Relaxed structures: P4/nmm SnO(001) on R-3 Ba2BiSbO6(01-12)

5 cells of SnO(001) on 2 of Ba2BiSbO6(01-12), with [2-10] along [2-201]; the film is strained by +1.0% and +0.2% in the plane and +0.1% along its normal. The learned potential PET-MAD placed the film on the substrate, for up to three pairs of terminations. DFT then relaxed up to 6 Å on each side of the interface, with the rest of the substrate held and the rest of the film rigid, and the same atoms of each slab alone.

The interface (20 Ba, 10 Bi, 110 O, 10 Sb and 50 Sn atoms), relaxed in r2SCAN+rVV10:
200
Lattice="6.0145 6.0659 0 -6.0145 6.0659 0 0 0 60.48" pbc="T T F"
O -2.992 8.901 7.502
O 3.022 8.901 7.502
Ba -0.361 2.922 7.682
Ba -0.361 8.988 7.682
O 1.27 4.339 9.315
O 1.27 10.405 9.315
Sb 2.796 3.008 9.394
Bi -0.201 6.025 9.408
Bi 5.813 6.025 9.408
Sb 2.796 9.074 9.394
O -1.718 4.401 9.455
O 4.297 4.401 9.455
O 1.352 1.627 9.652
O 1.352 7.693 9.652
O -1.719 7.723 9.759
O 4.296 7.723 9.759
O 2.744 3.295 11.382
Ba -3.217 6.058 11.421
Ba 2.797 6.058 11.421
O 2.744 9.361 11.382
Ba -0.191 3.034 11.521
O -0.128 5.795 11.55
Ba -0.191 9.1 11.521
O -0.128 11.861 11.55
O 1.102 1.538 13.386
O -1.702 7.316 13.415
O 4.312 7.316 13.415
O 1.102 7.604 13.386
Bi 2.852 3.033 13.603
Sb -0.155 6.066 13.603
Sb 5.859 6.066 13.603
Bi 2.852 9.099 13.603
O -1.412 4.528 13.82
O -4.622 4.816 13.791
O 1.392 4.816 13.791
O -1.412 10.594 13.82
O -0.152 0.288 15.58
O -0.152 6.354 15.58
Ba -0.139 3.033 15.745
Ba -3.127 6.066 15.732
Ba 2.887 6.066 15.732
Ba -0.139 9.099 15.745
O -3.114 8.811 15.896
O 2.9 8.811 15.896
O 1.356 4.283 17.686
O -1.853 4.571 17.657
O 4.161 4.571 17.657
O 1.356 10.349 17.686
Sb 2.904 3.033 17.874
Bi -0.103 6.066 17.874
Bi 5.911 6.066 17.874
Sb 2.904 9.099 17.874
O -1.563 1.783 18.062
O -4.368 7.561 18.091
O 1.647 7.561 18.091
O -1.563 7.849 18.062
O -3.107 3.321 19.851
O 2.907 3.321 19.851
Ba -0.068 3.033 20.002
Ba -3.094 6.066 20.016
Ba 2.92 6.066 20.016
Ba -0.068 9.099 20.002
O -0.055 5.778 20.167
O -0.055 11.844 20.167
O 1.205 1.538 21.927
O 1.205 7.604 21.927
O -1.599 7.316 21.956
O 4.415 7.316 21.956
Bi 2.955 3.033 22.144
Sb -0.052 6.066 22.144
Sb 5.963 6.066 22.144
Bi 2.955 9.099 22.144
O -4.519 4.816 22.332
O 1.496 4.816 22.332
O -1.309 4.528 22.361
O -1.309 10.594 22.361
O -0.07 0.251 24.216
Ba -0.021 3.038 24.221
O -0.071 6.295 24.215
Ba -0.015 9.096 24.211
Ba -3.006 6.069 24.336
Ba 3.005 6.076 24.331
O -2.986 8.866 24.353
O 3.064 8.87 24.362
O 1.511 4.409 26.021
O 1.507 10.477 25.992
O -1.565 4.434 26.133
O -1.554 10.502 26.076
Bi -0.003 0.034 26.349
O 1.519 1.662 26.296
Sb 3.011 3.056 26.337
O 1.51 7.724 26.259
O -1.49 1.724 26.427
Sb -3.019 3.053 26.355
Bi -0.005 6.112 26.351
O -1.489 7.781 26.368
Ba 0.116 3.134 28.018
Ba 0.074 9.189 28.03
O 2.875 3.219 28.246
O 2.757 9.271 28.257
Sn 3.076 5.974 31.205
Sn 1.841 2.328 31.267
Sn -1.734 3.541 31.266
Sn -0.533 7.172 31.29
Sn 0.658 10.86 31.313
O 2.461 4.149 32.367
O -3.526 4.158 32.385
O -1.119 5.398 32.429
O 4.856 5.366 32.433
O 1.277 6.588 32.405
O -2.362 7.787 32.38
O 3.675 7.8 32.389
O 0.059 9.008 32.419
O 0.06 2.94 32.526
O -4.768 6.549 32.464
Sn 1.88 8.386 33.542
Sn -1.764 9.623 33.541
Sn -0.565 1.127 33.592
Sn 0.685 4.761 33.57
Sn -2.936 5.974 33.562
Sn 1.865 2.335 36.042
Sn -1.743 3.548 36.042
Sn 3.068 5.975 36.042
Sn -0.54 7.188 36.042
Sn 0.663 10.827 36.042
O 0.061 2.942 37.195
O -3.547 4.155 37.195
O 2.469 4.153 37.181
O -1.14 5.366 37.181
O 4.873 5.368 37.195
O -4.748 6.579 37.181
O 1.264 6.581 37.195
O -2.345 7.794 37.195
O 3.672 7.792 37.181
O 0.063 9.005 37.181
Sn -0.538 1.121 38.334
Sn 0.665 4.76 38.334
Sn -2.944 5.974 38.334
Sn 1.867 8.4 38.334
Sn -1.741 9.613 38.334
Sn 1.865 2.335 40.82
Sn -1.743 3.548 40.82
Sn 3.068 5.975 40.82
Sn -0.54 7.188 40.82
Sn 0.663 10.827 40.82
O 0.061 2.942 41.973
O -3.547 4.155 41.973
O 2.469 4.153 41.959
O -1.14 5.366 41.959
O 4.873 5.368 41.973
O -4.748 6.579 41.959
O 1.264 6.581 41.973
O -2.345 7.794 41.973
O 3.672 7.792 41.959
O 0.063 9.005 41.959
Sn -0.538 1.121 43.111
Sn 0.665 4.76 43.111
Sn -2.944 5.974 43.111
Sn 1.867 8.4 43.111
Sn -1.741 9.613 43.111
Sn 1.865 2.335 45.597
Sn -1.743 3.548 45.597
Sn 3.068 5.975 45.597
Sn -0.54 7.188 45.597
Sn 0.663 10.827 45.597
O 2.469 4.153 46.736
O -1.14 5.366 46.736
O -4.748 6.579 46.736
O 3.672 7.792 46.736
O 0.063 9.005 46.736
O 0.061 2.942 46.75
O -3.547 4.155 46.75
O 4.873 5.368 46.75
O 1.264 6.581 46.75
O -2.345 7.794 46.75
Sn -0.538 1.121 47.888
Sn 0.665 4.76 47.888
Sn -2.944 5.974 47.888
Sn 1.867 8.4 47.888
Sn -1.741 9.613 47.888
Sn 1.862 2.344 50.478
Sn -1.746 3.557 50.478
Sn 3.065 5.983 50.478
Sn -0.543 7.197 50.478
Sn 0.659 10.836 50.478
O 0.057 2.949 51.631
O -3.552 4.163 51.631
O 2.463 4.163 51.617
O -1.146 5.376 51.617
O 4.869 5.376 51.631
O -4.755 6.589 51.617
O 1.26 6.589 51.631
O -2.349 7.802 51.631
O 3.666 7.802 51.617
O 0.057 9.016 51.617
Sn -0.543 1.13 52.778
Sn 0.659 4.769 52.778
Sn -2.949 5.983 52.778
Sn 1.862 8.409 52.778
Sn -1.746 9.622 52.778

The strained slab of P4/nmm SnO(001) alone (50 O and 50 Sn atoms), relaxed in r2SCAN+rVV10:
100
Lattice="6.0145 6.0659 0 -6.0145 6.0659 0 0 0 35.84" pbc="T T F"
Sn 1.877 2.319 7.108
Sn -1.732 3.533 7.108
Sn 3.079 5.958 7.108
Sn -0.529 7.173 7.107
Sn 0.673 10.811 7.107
O 0.071 2.926 8.268
O -3.538 4.139 8.268
O 2.478 4.138 8.254
O -1.132 5.352 8.255
O 4.883 5.351 8.269
O -4.74 6.565 8.253
O 1.274 6.565 8.268
O -2.335 7.779 8.269
O 3.68 7.777 8.254
O 0.071 8.989 8.253
Sn -0.529 1.106 9.407
Sn 0.674 4.747 9.407
Sn -2.935 5.96 9.407
Sn 1.877 8.385 9.407
Sn -1.732 9.598 9.408
Sn 1.882 2.311 11.998
Sn -1.726 3.524 11.998
Sn 3.085 5.95 11.998
Sn -0.523 7.163 11.998
Sn 0.679 10.803 11.998
O 2.486 4.128 13.136
O -1.123 5.342 13.136
O -4.732 6.555 13.136
O 3.688 7.768 13.136
O 0.08 8.981 13.136
O 0.078 2.917 13.151
O -3.531 4.13 13.151
O 4.89 5.344 13.151
O 1.281 6.557 13.151
O -2.328 7.77 13.151
Sn -0.521 1.097 14.289
Sn 0.681 4.736 14.289
Sn -2.927 5.949 14.289
Sn 1.884 8.376 14.289
Sn -1.724 9.589 14.289
Sn 1.882 2.311 16.775
Sn -1.726 3.524 16.775
Sn 3.085 5.95 16.775
Sn -0.523 7.163 16.775
Sn 0.679 10.803 16.775
O 0.078 2.917 17.928
O -3.531 4.13 17.928
O 2.486 4.128 17.914
O -1.123 5.342 17.914
O 4.89 5.344 17.928
O -4.732 6.555 17.914
O 1.281 6.557 17.928
O -2.328 7.77 17.928
O 3.688 7.768 17.914
O 0.08 8.981 17.914
Sn -0.521 1.097 19.066
Sn 0.681 4.736 19.066
Sn -2.927 5.949 19.066
Sn 1.884 8.376 19.066
Sn -1.724 9.589 19.066
Sn 1.882 2.311 21.552
Sn -1.726 3.524 21.552
Sn 3.085 5.95 21.552
Sn -0.523 7.163 21.552
Sn 0.679 10.803 21.552
O 0.078 2.917 22.705
O -3.531 4.13 22.705
O 2.486 4.128 22.691
O -1.123 5.342 22.691
O 4.89 5.344 22.705
O -4.732 6.555 22.691
O 1.281 6.557 22.705
O -2.328 7.77 22.705
O 3.688 7.768 22.691
O 0.08 8.981 22.691
Sn -0.521 1.097 23.843
Sn 0.681 4.736 23.843
Sn -2.927 5.949 23.843
Sn 1.884 8.376 23.843
Sn -1.724 9.589 23.843
Sn 1.879 2.319 26.433
Sn -1.73 3.533 26.433
Sn 3.082 5.959 26.433
Sn -0.527 7.172 26.433
Sn 0.676 10.812 26.433
O 0.074 2.925 27.586
O -3.535 4.138 27.586
O 2.479 4.138 27.572
O -1.129 5.352 27.572
O 4.885 5.352 27.586
O -4.738 6.565 27.572
O 1.277 6.565 27.586
O -2.332 7.778 27.586
O 3.682 7.778 27.572
O 0.074 8.991 27.572
Sn -0.527 1.105 28.733
Sn 0.676 4.745 28.733
Sn -2.932 5.958 28.733
Sn 1.879 8.385 28.733
Sn -1.729 9.598 28.733

The interface (20 Ba, 10 Bi, 110 O, 10 Sb and 50 Sn atoms), relaxed in r2SCAN+rVV10:
200
Lattice="6.0145 6.0659 0 -6.0145 6.0659 0 0 0 60.48" pbc="T T F"
O -3.176 8.734 7.484
O 2.839 8.734 7.484
Ba -3.183 6.199 7.659
Ba 2.831 6.199 7.659
O -1.839 4.534 9.344
O 1.449 4.496 9.341
O 4.176 4.534 9.344
O 1.449 10.562 9.341
Sb 2.83 3.022 9.365
Bi -0.179 6.042 9.385
Bi 5.836 6.042 9.385
Sb 2.83 9.088 9.365
O 1.477 1.519 9.692
O -1.808 7.603 9.692
O 1.477 7.585 9.692
O 4.206 7.603 9.692
Ba -0.185 3.008 11.375
O -3.172 3.269 11.36
O 2.843 3.269 11.36
Ba -0.185 9.074 11.375
O -0.163 5.77 11.526
Ba -3.2 6.026 11.506
Ba 2.814 6.026 11.506
O -0.162 11.836 11.526
O 1.102 1.538 13.362
O -1.702 7.316 13.391
O 4.312 7.316 13.391
O 1.102 7.604 13.362
Bi 2.852 3.033 13.579
Sb -0.155 6.066 13.579
Sb 5.859 6.066 13.579
Bi 2.852 9.099 13.579
O -1.412 4.528 13.796
O -4.622 4.816 13.767
O 1.392 4.816 13.767
O -1.412 10.594 13.796
O -0.152 0.288 15.556
O -0.152 6.354 15.556
Ba -0.139 3.033 15.721
Ba -3.127 6.066 15.708
Ba 2.887 6.066 15.708
Ba -0.139 9.099 15.721
O -3.114 8.811 15.872
O 2.9 8.811 15.872
O -1.853 4.571 17.632
O 4.161 4.571 17.632
O 1.356 4.283 17.662
O 1.356 10.349 17.662
Sb 2.904 3.033 17.849
Bi -0.103 6.066 17.849
Bi 5.911 6.066 17.849
Sb 2.904 9.099 17.849
O -1.563 1.783 18.038
O -1.563 7.849 18.038
O -4.368 7.561 18.067
O 1.647 7.561 18.067
O -3.107 3.321 19.827
O 2.907 3.321 19.827
Ba -0.068 3.033 19.978
Ba -3.094 6.066 19.991
Ba 2.92 6.066 19.991
Ba -0.068 9.099 19.978
O -0.055 5.778 20.143
O -0.055 11.844 20.143
O 1.205 1.538 21.903
O -1.599 7.316 21.932
O 4.415 7.316 21.932
O 1.205 7.604 21.903
Bi 2.955 3.033 22.12
Sb -0.052 6.066 22.12
Sb 5.963 6.066 22.12
Bi 2.955 9.099 22.12
O -1.309 4.528 22.337
O -4.519 4.816 22.308
O 1.496 4.816 22.308
O -1.309 10.594 22.337
O -0.052 0.268 24.188
Ba -3.025 6.103 24.186
Ba 2.988 6.102 24.191
O -0.034 6.331 24.191
Ba -0.025 3.062 24.332
O -3.059 8.898 24.327
O 2.946 8.879 24.337
Ba -0.02 9.126 24.33
O -4.421 4.536 26.006
O -1.682 4.546 25.996
O 1.601 4.53 26.029
O 4.332 4.544 26.018
Sb 2.976 3.042 26.319
Bi -0.038 6.088 26.324
Bi 5.987 6.092 26.32
O -4.394 7.608 26.318
O -1.664 7.632 26.312
Sb 2.972 9.121 26.333
O 1.625 7.609 26.365
O 4.349 7.646 26.35
Ba 2.98 5.948 28.008
Ba -3.045 5.984 28.024
O 2.979 3.334 28.216
O -3.047 3.418 28.22
Sn -0.19 9.086 31.233
Sn 2.212 4.261 31.297
Sn -1.363 5.459 31.336
Sn -5.01 6.657 31.315
Sn 3.412 7.862 31.288
O 1.611 2.434 32.394
O -1.99 3.608 32.388
O -0.792 7.286 32.442
O 1.619 8.479 32.418
O -1.997 9.705 32.413
O 0.421 10.9 32.416
O -0.763 1.184 32.454
O 0.382 4.864 32.493
O -3.193 6.059 32.455
O 2.817 6.063 32.531
Sn -0.192 3.015 33.581
Sn -3.81 4.221 33.564
Sn 4.625 5.432 33.596
Sn 1.018 6.691 33.614
Sn -2.584 7.898 33.571
Sn 2.216 4.239 36.06
Sn -1.392 5.452 36.06
Sn -5.001 6.665 36.06
Sn 3.419 7.879 36.06
Sn -0.19 9.092 36.06
O -0.791 1.206 37.213
O 1.617 2.417 37.199
O -1.992 3.631 37.199
O 0.412 4.846 37.213
O -3.197 6.059 37.213
O 2.82 6.057 37.199
O -0.789 7.27 37.199
O 1.615 8.485 37.213
O -1.994 9.698 37.213
O 0.414 10.91 37.199
Sn -0.188 3.025 38.351
Sn -3.796 4.238 38.351
Sn 4.624 5.451 38.351
Sn 1.015 6.665 38.351
Sn -2.593 7.878 38.351
Sn 2.216 4.239 40.837
Sn -1.392 5.452 40.837
Sn -5.001 6.665 40.837
Sn 3.419 7.879 40.837
Sn -0.19 9.092 40.837
O -0.791 1.206 41.99
O 1.617 2.417 41.976
O -1.992 3.631 41.976
O 0.412 4.846 41.99
O -3.197 6.059 41.99
O 2.82 6.057 41.976
O -0.789 7.27 41.976
O 1.615 8.485 41.99
O -1.994 9.698 41.99
O 0.414 10.91 41.976
Sn -0.188 3.025 43.128
Sn -3.796 4.238 43.128
Sn 4.624 5.451 43.128
Sn 1.015 6.665 43.128
Sn -2.593 7.878 43.128
Sn 2.216 4.239 45.615
Sn -1.392 5.452 45.615
Sn -5.001 6.665 45.615
Sn 3.419 7.879 45.615
Sn -0.19 9.092 45.615
O -0.791 1.206 46.768
O 1.617 2.417 46.754
O -1.992 3.631 46.754
O 0.412 4.846 46.768
O -3.197 6.059 46.768
O 2.82 6.057 46.754
O -0.789 7.27 46.754
O 1.615 8.485 46.768
O -1.994 9.698 46.768
O 0.414 10.91 46.754
Sn -0.188 3.025 47.906
Sn -3.796 4.238 47.906
Sn 4.624 5.451 47.906
Sn 1.015 6.665 47.906
Sn -2.593 7.878 47.906
Sn 2.213 4.248 50.495
Sn -1.396 5.461 50.495
Sn -5.004 6.674 50.495
Sn 3.416 7.887 50.495
Sn -0.193 9.101 50.495
O -0.795 1.214 51.648
O 1.61 2.427 51.635
O -1.998 3.641 51.635
O 0.408 4.854 51.648
O -3.201 6.067 51.648
O 2.813 6.067 51.635
O -0.795 7.28 51.635
O 1.611 8.493 51.648
O -1.998 9.706 51.648
O 0.408 10.92 51.635
Sn -0.193 3.034 52.795
Sn -3.801 4.247 52.795
Sn 4.619 5.46 52.795
Sn 1.01 6.673 52.795
Sn -2.598 7.887 52.795
